Relaxed structures from a DFT study of Si substituting for Ni at the coincidence interface of Si-terminated NiSi2(111) with Si-terminated 3C-SiC(111)

They can include metastable forms and reference structures, such as a clean host or a free molecule. Learned potentials proposed many of the starting structures, and made any amorphous part.

A slab (C52Ni35Si125, net moment 0.5 μB), relaxed in r2SCAN with the first 53 atoms held:
212
Lattice="11.424 0 0 -5.712 9.8935 0 0 0 33.66" pbc="T T F"
Si -5.708 9.89 13.763
Si 3.042 0.821 14.028
Si 6.178 1.5 14.024
Si 9.194 2.215 14.028
Si 0.776 2.957 14.002
Si 3.931 3.791 14.024
Si 7.038 4.592 14.024
Si 4.911 6.846 14.028
Si -3.531 7.741 14.002
Si 2.766 9.078 14.002
Si -1.379 5.365 14.056
Si 1.758 6.009 14.056
Si -0.368 8.403 14.056
C 9.785 0.465 14.499
C 1.231 1.185 14.499
C 6.131 8.232 14.499
C -1.005 3.548 14.603
C 2.133 4.172 14.607
C -3.157 5.958 14.607
C 0.004 6.592 14.64
C 3.144 7.24 14.603
C -2.128 8.987 14.603
C 1.035 9.646 14.607
C 4.431 2.074 14.676
C 7.415 2.792 14.676
C 5.301 5.017 14.676
Si 5.716 3.294 16.214
Si -5.708 9.89 16.165
Si -1.512 3.404 16.433
Si 1.989 3.573 16.428
Si -3.604 6.382 16.428
Si 3.522 6.873 16.433
Si -1.999 9.499 16.433
Si 1.626 9.821 16.428
Si 0.004 6.592 16.542
Ni 3.898 2.085 16.847
Ni 7.672 2.324 16.847
Ni 5.577 5.473 16.847
Ni 0.246 2.234 17.307
Ni -3.891 8.561 17.307
Ni 3.656 8.981 17.307
Ni -1.802 5.4 17.468
Ni 1.938 5.625 17.468
Ni -0.126 8.751 17.468
Si 2.005 0.93 17.752
Si 5.745 1.109 17.826
Si 9.618 1.262 17.752
Si 3.809 4.361 17.826
Si 7.593 4.412 17.826
Si 5.524 7.69 17.752
Si 0.129 4.414 18.026
Si -1.945 7.572 18.026
Si 1.827 7.79 18.026
Si -3.07 5.826 4.925
Si 3.079 0.753 6.489
Si 6.156 1.526 6.503
Si 9.234 2.281 6.487
Si 0.887 3.056 6.486
Si 3.964 3.798 6.506
Si -1.357 5.342 6.543
Si 1.749 6.079 6.487
Si 4.834 6.837 6.488
Si -3.498 7.558 6.54
Si -0.429 8.368 6.483
Si 2.637 9.125 6.483
Si -5.699 9.892 6.479
Si 7.068 4.594 6.556
C 9.671 0.498 7.062
C 1.321 1.276 7.065
C 4.396 2.02 7.093
C 7.483 2.801 7.082
C -0.884 3.566 7.06
C 2.204 4.316 7.09
C 5.293 5.071 7.087
C -0.013 6.59 7.076
C 3.07 7.343 7.065
C 6.167 8.102 7.054
C -2.192 8.857 7.059
C 0.882 9.636 7.083
C -3.07 5.831 7.272
Si 9.666 0.497 8.967
Si 1.32 1.276 8.97
Si 4.394 2.025 9.003
Si 7.477 2.787 9.007
Si -0.883 3.558 8.982
Si 2.197 4.314 8.998
Si 5.283 5.071 9.01
Si 0 6.591 9
Si 3.075 7.34 8.973
Si 6.165 8.111 8.975
Si -2.184 8.873 8.981
Si 0.881 9.628 8.993
Si -3.064 5.835 9.111
C -0.452 1.785 9.55
C 4.397 8.601 9.548
C 4.838 0.246 9.6
C 7.91 1.001 9.593
C 2.632 2.542 9.599
C 5.718 3.293 9.613
C 8.795 4.049 9.634
C 0.433 4.82 9.604
C 3.52 5.575 9.602
C 6.597 6.346 9.629
C -1.739 7.114 9.635
C 1.324 7.849 9.598
C -3.934 9.391 9.552
Si -0.465 1.776 11.443
Si 4.409 8.595 11.442
Si -3.933 9.407 11.444
Si 4.837 0.255 11.512
Si 7.914 0.986 11.502
Si 2.619 2.544 11.504
Si 5.716 3.294 11.52
Si 8.79 4.044 11.533
Si 0.421 4.815 11.518
Si 3.523 5.574 11.513
Si 6.607 6.355 11.524
Si -1.737 7.126 11.535
Si 1.335 7.841 11.514
C -5.708 9.89 11.924
C 3.083 0.79 12.103
C 6.154 1.511 12.12
C 9.202 2.261 12.11
C 0.831 3.031 12.092
C 3.953 3.806 12.121
C 7.04 4.564 12.127
C -1.335 5.341 12.143
C 1.758 6.057 12.136
C 4.858 6.829 12.11
C -3.493 7.658 12.098
C -0.405 8.382 12.143
C 2.673 9.089 12.089
Si 3.834 2.168 19.268
Si 7.633 2.228 19.266
Si 5.682 5.488 19.267
Si 0.053 2.202 19.524
Si -3.821 8.747 19.525
Si 3.778 8.828 19.529
Si -1.873 5.469 19.664
Si 1.916 5.527 19.664
Si -0.031 8.782 19.664
Ni 1.986 1.08 20.201
Ni 5.741 1.161 20.189
Ni 9.498 1.178 20.2
Ni 3.851 4.335 20.19
Ni 7.55 4.388 20.186
Ni 5.663 7.632 20.197
Ni 0.036 4.37 20.395
Ni -1.937 7.679 20.394
Ni 1.902 7.726 20.401
Si -5.71 9.892 20.912
Si 3.843 0.012 21.038
Si 7.623 0.058 21.023
Si 1.952 3.261 21.036
Si 9.492 3.325 21.044
Si 3.805 6.556 21.026
Si 7.568 6.568 21.038
Si 5.716 3.297 21.056
Si -0.007 6.588 21.118
Si 1.948 1.102 22.55
Si 9.504 1.136 22.55
Si 5.711 7.656 22.548
Si 5.727 1.139 22.551
Si 3.844 4.364 22.552
Si 7.588 4.388 22.55
Si 0.016 4.385 22.674
Si -1.911 7.69 22.674
Si 1.903 7.697 22.679
Ni 0.006 0 23.23
Ni 7.613 0.032 23.348
Ni 3.815 6.558 23.344
Ni 3.843 0.023 23.359
Ni 1.946 3.284 23.365
Ni 5.717 3.296 23.41
Ni 9.498 3.328 23.375
Ni -0.012 6.583 23.434
Ni 7.608 6.568 23.374
Si -0.001 2.193 24.082
Si -3.808 8.796 24.079
Si 3.818 8.793 24.068
Si 3.824 2.197 24.18
Si 7.623 2.207 24.172
Si 1.912 5.482 24.154
Si 5.712 5.493 24.169
Si 0.015 8.803 24.152
Si -1.914 5.502 24.303
Si 5.713 9.889 25.635
Si 3.826 0 25.742
Si 7.616 0.014 25.713
Si 1.918 3.3 25.745
Si 3.819 6.578 25.712
Si 5.728 3.302 25.774
Si -1.916 3.427 25.776
Si -3.704 6.515 25.773
Si -0.096 6.534 25.809
Ni -0.009 2.193 26.347
Ni -3.81 8.783 26.345
Ni 3.817 8.792 26.341
Ni 1.906 5.498 26.426
Ni 5.73 5.503 26.449
Ni 0.012 8.787 26.424
Ni 3.817 2.196 26.465
Ni 7.636 2.204 26.452
Si 1.892 1.087 27.106
Si 9.54 1.075 27.078
Si -0.034 4.397 27.124
Si -1.914 7.659 27.118
Si 1.932 7.704 27.094
Si 5.706 7.716 27.076
Si 5.723 1.096 27.168
Si 3.815 4.398 27.171
Si 7.654 4.415 27.173

A slab (C52Ni35Si125, net moment 1 μB), relaxed in r2SCAN with the first 53 atoms held:
212
Lattice="11.424 0 0 -5.712 9.8935 0 0 0 33.66" pbc="T T F"
Si -5.708 9.89 13.763
Si 3.042 0.821 14.028
Si 6.178 1.5 14.024
Si 9.194 2.215 14.028
Si 0.776 2.957 14.002
Si 3.931 3.791 14.024
Si 7.038 4.592 14.024
Si 4.911 6.846 14.028
Si -3.531 7.741 14.002
Si 2.766 9.078 14.002
Si -1.379 5.365 14.056
Si 1.758 6.009 14.056
Si -0.368 8.403 14.056
C 9.785 0.465 14.499
C 1.231 1.185 14.499
C 6.131 8.232 14.499
C -1.005 3.548 14.603
C 2.133 4.172 14.607
C -3.157 5.958 14.607
C 0.004 6.592 14.64
C 3.144 7.24 14.603
C -2.128 8.987 14.603
C 1.035 9.646 14.607
C 4.431 2.074 14.676
C 7.415 2.792 14.676
C 5.301 5.017 14.676
Si 5.716 3.294 16.214
Si -5.708 9.89 16.165
Si -1.512 3.404 16.433
Si 1.989 3.573 16.428
Si -3.604 6.382 16.428
Si 3.522 6.873 16.433
Si -1.999 9.499 16.433
Si 1.626 9.821 16.428
Si 0.004 6.592 16.542
Ni 3.898 2.085 16.847
Ni 7.672 2.324 16.847
Ni 5.577 5.473 16.847
Ni 0.246 2.234 17.307
Ni -3.891 8.561 17.307
Ni 3.656 8.981 17.307
Ni -1.802 5.4 17.468
Ni 1.938 5.625 17.468
Ni -0.126 8.751 17.468
Si 2.005 0.93 17.752
Si 5.745 1.109 17.826
Si 9.618 1.262 17.752
Si 3.809 4.361 17.826
Si 7.593 4.412 17.826
Si 5.524 7.69 17.752
Si 0.129 4.414 18.026
Si -1.945 7.572 18.026
Si 1.827 7.79 18.026
Si 0.005 0.001 6.5
Si 3.084 0.756 6.509
Si 6.155 1.518 6.527
Si 9.226 2.284 6.51
Si 0.883 3.054 6.504
Si 3.957 3.802 6.524
Si 7.038 4.558 6.528
Si -1.316 5.332 6.508
Si 1.752 6.083 6.508
Si 4.836 6.839 6.506
Si -3.506 7.598 6.504
Si -0.429 8.365 6.508
Si 2.635 9.125 6.504
C 9.665 0.5 7.077
C 1.322 1.275 7.076
C 4.395 2.024 7.108
C 7.472 2.783 7.112
C -0.879 3.555 7.082
C 2.199 4.315 7.104
C 5.28 5.068 7.107
C -3.071 5.829 7.105
C 0.001 6.592 7.103
C 3.073 7.345 7.082
C 6.158 8.115 7.073
C -2.188 8.87 7.081
C 0.881 9.631 7.103
Si 9.664 0.496 8.979
Si 1.319 1.276 8.978
Si 4.394 2.026 9.012
Si 7.473 2.783 9.015
Si -0.883 3.556 8.986
Si 2.194 4.315 9.007
Si 5.28 5.071 9.011
Si -3.066 5.834 9.008
Si 0.003 6.591 9.006
Si 3.075 7.341 8.985
Si 6.163 8.114 8.976
Si -2.184 8.875 8.985
Si 0.882 9.627 9.007
C 4.839 0.248 9.614
C 7.911 0.999 9.611
C -0.452 1.783 9.562
C 2.631 2.542 9.61
C 5.715 3.294 9.624
C 8.791 4.058 9.616
C 0.432 4.819 9.616
C 3.518 5.576 9.615
C 6.605 6.344 9.609
C -1.747 7.106 9.617
C 1.324 7.849 9.616
C 4.396 8.602 9.562
C -3.934 9.392 9.561
Si -0.465 1.776 11.446
Si 4.409 8.594 11.446
Si -3.933 9.407 11.445
Si 4.837 0.254 11.516
Si 7.914 0.986 11.508
Si 2.618 2.545 11.508
Si 5.716 3.294 11.522
Si 8.787 4.053 11.517
Si 0.421 4.815 11.52
Si 3.523 5.575 11.517
Si 6.615 6.353 11.507
Si -1.744 7.12 11.52
Si 1.335 7.841 11.52
C -5.708 9.89 11.932
C 3.082 0.79 12.111
C 6.154 1.512 12.128
C 9.202 2.266 12.111
C 0.831 3.031 12.1
C 3.953 3.806 12.129
C 7.04 4.565 12.128
C -1.336 5.341 12.145
C 1.758 6.057 12.145
C 4.864 6.827 12.111
C -3.494 7.657 12.1
C -0.41 8.378 12.145
C 2.674 9.089 12.1
Si 3.835 2.166 19.266
Si 7.635 2.228 19.265
Si 5.685 5.485 19.266
Si 0.053 2.202 19.525
Si -3.818 8.74 19.526
Si 3.783 8.825 19.529
Si -1.871 5.466 19.666
Si 1.916 5.525 19.665
Si -0.029 8.778 19.665
Ni 1.983 1.074 20.189
Ni 5.746 1.157 20.182
Ni 9.501 1.174 20.197
Ni 3.851 4.335 20.183
Ni 7.553 4.385 20.193
Ni 5.666 7.628 20.197
Ni 0.037 4.366 20.401
Ni -1.935 7.675 20.401
Ni 1.909 7.726 20.4
Si 5.713 9.887 20.916
Si 3.845 0.016 21.033
Si 7.628 0.056 21.027
Si 1.959 3.253 21.031
Si 9.494 3.316 21.041
Si 3.808 6.554 21.032
Si 7.566 6.567 21.038
Si 5.711 3.292 21.052
Si 0.002 6.589 21.112
Si 1.946 1.097 22.542
Si 5.728 1.135 22.545
Si 9.506 1.121 22.549
Si 3.843 4.363 22.545
Si 7.583 4.381 22.56
Si 5.703 7.658 22.551
Si 0.02 4.38 22.682
Si -1.909 7.694 22.683
Si 1.916 7.703 22.68
Ni 5.712 9.885 23.231
Ni 3.817 6.562 23.35
Ni 3.841 0.026 23.354
Ni 7.62 0.027 23.352
Ni 1.951 3.276 23.358
Ni 5.71 3.29 23.404
Ni 9.499 3.307 23.369
Ni 0.007 6.591 23.419
Ni 7.598 6.572 23.373
Si 0.009 2.183 24.096
Si -3.808 8.804 24.096
Si 3.82 8.791 24.097
Si 7.615 2.203 24.18
Si -1.913 5.496 24.172
Si 1.918 5.475 24.162
Si 5.707 5.485 24.18
Si 0.014 8.808 24.16
Si 3.822 2.194 24.296
Si 7.621 0.011 25.738
Si 3.828 0.107 25.72
Si 2.011 3.247 25.721
Si 5.641 3.25 25.746
Si 9.511 3.292 25.745
Si 3.82 6.581 25.739
Si 7.607 6.581 25.746
Si -5.707 9.888 25.665
Si 0.013 6.597 25.776
Ni 0.04 2.184 26.374
Ni 1.937 5.461 26.445
Ni -3.792 8.828 26.374
Ni -0.003 8.831 26.441
Ni 3.822 8.793 26.367
Ni 7.59 2.192 26.471
Ni -1.902 5.493 26.455
Ni 5.695 5.466 26.47
Si 9.54 1.09 27.128
Si 2.067 1.184 27.145
Si 0.016 4.373 27.113
Si -1.908 7.714 27.112
Si 1.924 7.696 27.14
Si 5.721 7.705 27.13
Si 5.554 1.192 27.191
Si 3.814 4.195 27.189
Si 7.611 4.389 27.159
Si 3.792 2.177 28.538

A slab (C52Ni35Si125, net moment 1 μB), relaxed in r2SCAN with the first 53 atoms held:
212
Lattice="11.424 0 0 -5.712 9.8935 0 0 0 33.66" pbc="T T F"
Si -5.708 9.89 13.763
Si 3.042 0.821 14.028
Si 6.178 1.5 14.024
Si 9.194 2.215 14.028
Si 0.776 2.957 14.002
Si 3.931 3.791 14.024
Si 7.038 4.592 14.024
Si 4.911 6.846 14.028
Si -3.531 7.741 14.002
Si 2.766 9.078 14.002
Si -1.379 5.365 14.056
Si 1.758 6.009 14.056
Si -0.368 8.403 14.056
C 9.785 0.465 14.499
C 1.231 1.185 14.499
C 6.131 8.232 14.499
C -1.005 3.548 14.603
C 2.133 4.172 14.607
C -3.157 5.958 14.607
C 0.004 6.592 14.64
C 3.144 7.24 14.603
C -2.128 8.987 14.603
C 1.035 9.646 14.607
C 4.431 2.074 14.676
C 7.415 2.792 14.676
C 5.301 5.017 14.676
Si 5.716 3.294 16.214
Si -5.708 9.89 16.165
Si -1.512 3.404 16.433
Si 1.989 3.573 16.428
Si -3.604 6.382 16.428
Si 3.522 6.873 16.433
Si -1.999 9.499 16.433
Si 1.626 9.821 16.428
Si 0.004 6.592 16.542
Ni 3.898 2.085 16.847
Ni 7.672 2.324 16.847
Ni 5.577 5.473 16.847
Ni 0.246 2.234 17.307
Ni -3.891 8.561 17.307
Ni 3.656 8.981 17.307
Ni -1.802 5.4 17.468
Ni 1.938 5.625 17.468
Ni -0.126 8.751 17.468
Si 2.005 0.93 17.752
Si 5.745 1.109 17.826
Si 9.618 1.262 17.752
Si 3.809 4.361 17.826
Si 7.593 4.412 17.826
Si 5.524 7.69 17.752
Si 0.129 4.414 18.026
Si -1.945 7.572 18.026
Si 1.827 7.79 18.026
Si 0.005 0.001 6.501
Si 3.084 0.756 6.51
Si 6.156 1.518 6.528
Si 9.226 2.284 6.511
Si 0.883 3.054 6.505
Si 3.957 3.802 6.525
Si 7.038 4.558 6.529
Si -1.316 5.332 6.509
Si 1.752 6.083 6.509
Si 4.836 6.839 6.507
Si -3.506 7.597 6.505
Si -0.428 8.365 6.509
Si 2.635 9.125 6.505
C 9.665 0.5 7.078
C 1.322 1.275 7.077
C 4.395 2.024 7.109
C 7.472 2.783 7.114
C -0.879 3.555 7.084
C 2.199 4.316 7.105
C 5.28 5.068 7.108
C -3.07 5.829 7.106
C 0.001 6.592 7.104
C 3.074 7.345 7.083
C 6.158 8.114 7.074
C -2.188 8.869 7.082
C 0.881 9.631 7.104
Si 9.664 0.496 8.979
Si 1.319 1.276 8.978
Si 4.394 2.026 9.012
Si 7.473 2.783 9.015
Si -0.883 3.556 8.986
Si 2.194 4.315 9.008
Si 5.28 5.071 9.012
Si -3.066 5.834 9.009
Si 0.003 6.591 9.007
Si 3.075 7.341 8.986
Si 6.163 8.114 8.976
Si -2.183 8.875 8.985
Si 0.882 9.627 9.008
C 4.839 0.248 9.615
C 7.911 0.999 9.611
C -0.452 1.783 9.563
C 2.631 2.542 9.61
C 5.715 3.293 9.625
C 8.791 4.058 9.617
C 0.432 4.819 9.617
C 3.518 5.576 9.616
C 6.605 6.344 9.609
C -1.747 7.106 9.617
C 1.325 7.849 9.616
C 4.396 8.602 9.562
C -3.934 9.392 9.561
Si -0.465 1.776 11.446
Si 4.409 8.594 11.446
Si -3.933 9.407 11.446
Si 4.838 0.254 11.516
Si 7.915 0.986 11.508
Si 2.618 2.545 11.508
Si 5.716 3.294 11.522
Si 8.787 4.053 11.518
Si 0.421 4.815 11.521
Si 3.523 5.575 11.517
Si 6.615 6.352 11.508
Si -1.744 7.12 11.521
Si 1.334 7.841 11.52
C -5.708 9.89 11.932
C 3.082 0.79 12.111
C 6.154 1.511 12.128
C 9.202 2.265 12.112
C 0.831 3.031 12.1
C 3.953 3.806 12.129
C 7.04 4.565 12.129
C -1.336 5.341 12.145
C 1.758 6.057 12.145
C 4.864 6.827 12.112
C -3.494 7.657 12.1
C -0.41 8.378 12.145
C 2.674 9.089 12.1
Si 3.832 2.168 19.274
Si 7.632 2.228 19.264
Si 5.679 5.489 19.267
Si 0.048 2.203 19.526
Si -3.826 8.744 19.526
Si 3.779 8.83 19.529
Si -1.878 5.47 19.662
Si 1.914 5.529 19.665
Si -0.032 8.782 19.665
Ni 1.977 1.076 20.195
Ni 5.746 1.16 20.188
Ni 9.497 1.174 20.203
Ni 3.848 4.341 20.188
Ni 7.546 4.388 20.183
Ni 5.658 7.634 20.202
Ni 0.031 4.372 20.393
Ni -1.941 7.679 20.393
Ni 1.906 7.73 20.402
Si 5.71 9.892 20.926
Si 3.842 0.016 21.031
Si 7.624 0.057 21.037
Si 1.951 3.259 21.027
Si 9.489 3.323 21.038
Si 3.802 6.558 21.04
Si 7.564 6.569 21.033
Si 5.711 3.297 21.05
Si -0.007 6.591 21.111
Si 1.942 1.102 22.548
Si 7.582 4.39 22.546
Si 5.723 1.139 22.551
Si 9.499 1.133 22.557
Si 3.839 4.366 22.551
Si 5.702 7.659 22.557
Si 0.006 4.388 22.672
Si -1.917 7.688 22.672
Si 1.903 7.702 22.684
Ni 0.001 0.002 23.254
Ni 3.839 0.025 23.346
Ni 1.942 3.285 23.348
Ni 7.609 0.032 23.37
Ni 5.711 3.296 23.398
Ni 9.49 3.324 23.36
Ni -0.011 6.589 23.418
Ni 3.809 6.561 23.365
Ni 7.599 6.569 23.362
Si -0.003 2.201 24.094
Si -3.806 8.797 24.093
Si 3.813 8.795 24.101
Si 3.816 2.198 24.182
Si 7.613 2.21 24.18
Si 1.905 5.477 24.161
Si 5.706 5.489 24.178
Si 0.004 8.805 24.162
Si -1.916 5.503 24.294
Si 0.003 0.004 25.67
Si 3.818 0.018 25.734
Si 7.597 0.018 25.741
Si 1.924 3.292 25.733
Si -1.93 3.405 25.727
Si -3.735 6.526 25.727
Si 3.808 6.569 25.74
Si 5.7 3.292 25.766
Si -0.089 6.543 25.762
Ni -0.017 2.225 26.372
Ni 1.874 5.483 26.444
Ni -3.794 8.773 26.372
Ni -0.021 8.774 26.445
Ni 3.81 8.793 26.379
Ni 3.805 2.196 26.469
Ni 7.622 2.23 26.471
Ni 5.738 5.488 26.469
Si 1.883 1.09 27.127
Si 9.528 1.103 27.094
Si 1.903 7.691 27.108
Si 5.719 7.702 27.092
Si 5.711 1.096 27.188
Si 3.803 4.396 27.189
Si -0.154 4.468 27.16
Si 7.746 4.475 27.201
Si -1.919 7.532 27.154
Si -1.912 5.5 28.483

A slab (C52Ni35Si125, net moment 9.4 μB), relaxed in r2SCAN with the first 53 atoms held:
212
Lattice="11.424 0 0 -5.712 9.8935 0 0 0 33.66" pbc="T T F"
Si -5.708 9.89 13.763
Si 3.042 0.821 14.028
Si 6.178 1.5 14.024
Si 9.194 2.215 14.028
Si 0.776 2.957 14.002
Si 3.931 3.791 14.024
Si 7.038 4.592 14.024
Si 4.911 6.846 14.028
Si -3.531 7.741 14.002
Si 2.766 9.078 14.002
Si -1.379 5.365 14.056
Si 1.758 6.009 14.056
Si -0.368 8.403 14.056
C 9.785 0.465 14.499
C 1.231 1.185 14.499
C 6.131 8.232 14.499
C -1.005 3.548 14.603
C 2.133 4.172 14.607
C -3.157 5.958 14.607
C 0.004 6.592 14.64
C 3.144 7.24 14.603
C -2.128 8.987 14.603
C 1.035 9.646 14.607
C 4.431 2.074 14.676
C 7.415 2.792 14.676
C 5.301 5.017 14.676
Si 5.716 3.294 16.214
Si -5.708 9.89 16.165
Si -1.512 3.404 16.433
Si 1.989 3.573 16.428
Si -3.604 6.382 16.428
Si 3.522 6.873 16.433
Si -1.999 9.499 16.433
Si 1.626 9.821 16.428
Si 0.004 6.592 16.542
Ni 3.898 2.085 16.847
Ni 7.672 2.324 16.847
Ni 5.577 5.473 16.847
Ni 0.246 2.234 17.307
Ni -3.891 8.561 17.307
Ni 3.656 8.981 17.307
Ni -1.802 5.4 17.468
Ni 1.938 5.625 17.468
Ni -0.126 8.751 17.468
Si 2.005 0.93 17.752
Si 5.745 1.109 17.826
Si 9.618 1.262 17.752
Si 3.809 4.361 17.826
Si 7.593 4.412 17.826
Si 5.524 7.69 17.752
Si 0.129 4.414 18.026
Si -1.945 7.572 18.026
Si 1.827 7.79 18.026
Si -3.076 5.827 4.941
Si 3.082 0.762 6.485
Si 6.154 1.52 6.501
Si 9.23 2.275 6.483
Si 0.884 3.05 6.48
Si 3.96 3.798 6.501
Si -1.354 5.341 6.545
Si 1.756 6.077 6.48
Si 4.828 6.841 6.483
Si -3.497 7.566 6.543
Si -0.423 8.374 6.479
Si 2.635 9.124 6.482
Si -5.706 9.891 6.476
Si 7.066 4.591 6.562
C 9.67 0.498 7.069
C 1.32 1.271 7.068
C 4.398 2.023 7.098
C 7.479 2.799 7.082
C -0.887 3.565 7.057
C 2.201 4.311 7.091
C 5.291 5.072 7.081
C -0.01 6.591 7.069
C 3.071 7.345 7.073
C 6.167 8.101 7.052
C -2.189 8.862 7.055
C 0.885 9.637 7.091
C -3.068 5.834 7.268
Si 9.666 0.497 8.971
Si 1.319 1.274 8.972
Si 4.394 2.026 9.005
Si 7.475 2.787 9.007
Si -0.883 3.559 8.98
Si 2.196 4.312 8.998
Si 5.282 5.072 9.007
Si 0.002 6.592 8.997
Si 3.076 7.342 8.977
Si 6.165 8.111 8.974
Si -2.183 8.875 8.979
Si 0.883 9.629 8.997
Si -3.064 5.835 9.108
C 4.398 8.602 9.55
C 4.839 0.246 9.601
C 7.911 1.002 9.596
C -0.451 1.786 9.55
C 2.632 2.54 9.599
C 5.717 3.294 9.612
C 8.795 4.049 9.632
C 0.433 4.82 9.602
C 3.519 5.575 9.601
C 6.596 6.345 9.626
C -1.738 7.114 9.632
C 1.323 7.848 9.6
C -3.933 9.39 9.551
Si -0.464 1.776 11.443
Si 4.41 8.595 11.443
Si -3.933 9.407 11.444
Si 4.837 0.255 11.513
Si 7.914 0.986 11.504
Si 2.618 2.544 11.505
Si 5.716 3.294 11.52
Si 8.79 4.045 11.531
Si 0.421 4.815 11.517
Si 3.523 5.574 11.513
Si 6.607 6.355 11.523
Si -1.737 7.126 11.534
Si 1.335 7.841 11.515
C -5.708 9.89 11.924
C 3.083 0.789 12.103
C 6.154 1.511 12.12
C 9.203 2.261 12.109
C 0.831 3.032 12.091
C 3.953 3.806 12.121
C 7.04 4.564 12.126
C -1.335 5.341 12.142
C 1.758 6.057 12.135
C 4.858 6.828 12.109
C -3.493 7.657 12.097
C -0.406 8.382 12.143
C 2.674 9.089 12.089
Si 3.834 2.168 19.268
Si 7.633 2.228 19.266
Si 5.682 5.487 19.267
Si 0.054 2.202 19.524
Si -3.82 8.747 19.525
Si 3.779 8.828 19.529
Si -1.872 5.469 19.664
Si 1.917 5.526 19.664
Si -0.03 8.782 19.664
Ni 1.986 1.08 20.201
Ni 5.741 1.161 20.189
Ni 9.499 1.178 20.2
Ni 3.851 4.335 20.19
Ni 7.551 4.387 20.186
Ni 5.664 7.632 20.197
Ni 0.036 4.37 20.395
Ni -1.936 7.678 20.394
Ni 1.903 7.726 20.401
Si -5.71 9.892 20.912
Si 3.844 0.011 21.038
Si 7.624 0.057 21.023
Si 1.952 3.261 21.036
Si 9.493 3.325 21.044
Si 3.805 6.556 21.026
Si 7.569 6.567 21.038
Si 5.716 3.297 21.056
Si -0.006 6.588 21.118
Si 1.949 1.102 22.55
Si 9.505 1.135 22.549
Si 5.712 7.655 22.548
Si 5.728 1.138 22.551
Si 3.845 4.364 22.552
Si 7.589 4.388 22.55
Si 0.017 4.384 22.674
Si -1.91 7.689 22.674
Si 1.904 7.697 22.679
Ni 0.007 -0.001 23.23
Ni 7.614 0.031 23.348
Ni 3.816 6.558 23.344
Ni 3.844 0.023 23.359
Ni 1.947 3.283 23.365
Ni 5.718 3.295 23.41
Ni 9.499 3.328 23.375
Ni -0.011 6.582 23.434
Ni 7.61 6.567 23.374
Si 0 2.192 24.082
Si -3.807 8.796 24.079
Si 3.819 8.793 24.069
Si 3.825 2.196 24.18
Si 7.624 2.207 24.171
Si 1.913 5.481 24.154
Si 5.713 5.492 24.169
Si 0.016 8.802 24.152
Si -1.912 5.502 24.302
Si -5.71 9.888 25.635
Si 3.828 0 25.741
Si 7.618 0.013 25.713
Si 1.92 3.299 25.745
Si 3.82 6.578 25.712
Si 5.73 3.301 25.774
Si -1.915 3.427 25.776
Si -3.702 6.515 25.773
Si -0.094 6.533 25.808
Ni -0.007 2.192 26.347
Ni -3.808 8.783 26.345
Ni 3.819 8.791 26.341
Ni 1.908 5.497 26.426
Ni 5.731 5.503 26.449
Ni 0.014 8.786 26.424
Ni 3.819 2.196 26.464
Ni 7.638 2.204 26.451
Si 1.893 1.086 27.106
Si 9.542 1.074 27.078
Si -0.033 4.397 27.123
Si -1.912 7.658 27.118
Si 1.933 7.703 27.094
Si 5.708 7.715 27.076
Si 5.725 1.095 27.168
Si 3.816 4.397 27.17
Si 7.656 4.415 27.173
